Relaxed surfaces of LaSnBi (P4/nmm)

Miller indices refer to the conventional cell with roughly a = 4.5 Å, c = 9.3 Å. A slab's termination, or an adsorbate's site, needn't be the most stable one. Unless it was free, the lattice is the bulk crystal's, which may come from another functional.

A (001) slab (4 Bi, 4 La and 4 Sn atoms), relaxed in r2SCAN+rVV10:
12
Lattice="4.601 0 0 0 4.601 0 0 0 30.2606" pbc="T T F"
Bi 3.451 3.451 7.673
La 1.15 1.15 8.069
Sn 3.451 1.15 10.661
Sn 1.15 3.451 10.661
La 3.451 3.451 13.404
Bi 1.15 1.15 13.56
Bi 3.451 3.451 16.701
La 1.15 1.15 16.857
Sn 3.451 1.15 19.6
Sn 1.15 3.451 19.6
La 3.451 3.451 22.191
Bi 1.15 1.15 22.588
